Relaxed surfaces of AuY2Rh3Zn2 (P4/mmm)

Miller indices refer to the conventional cell with roughly a = 3.3 Å, c = 12.3 Å. A slab's termination, or an adsorbate's site, needn't be the most stable one. Unless it was free, the lattice is the bulk crystal's, which may come from another functional.

A (001) slab (1 Au, 3 Rh, 2 Y and 2 Zn atoms), relaxed in r2SCAN+rVV10 with the first 3 atoms held:
8
Lattice="3.2163 0 0 0 3.2163 0 0 0 26.359" pbc="T T F"
Rh 0 0 12.129
Zn 1.608 1.608 13.482
Rh 0 0 14.907
Y 1.608 1.608 7.754
Rh 0 0 9.329
Zn 1.608 1.608 10.811
Y 1.608 1.608 16.647
Au 0 0 18.615
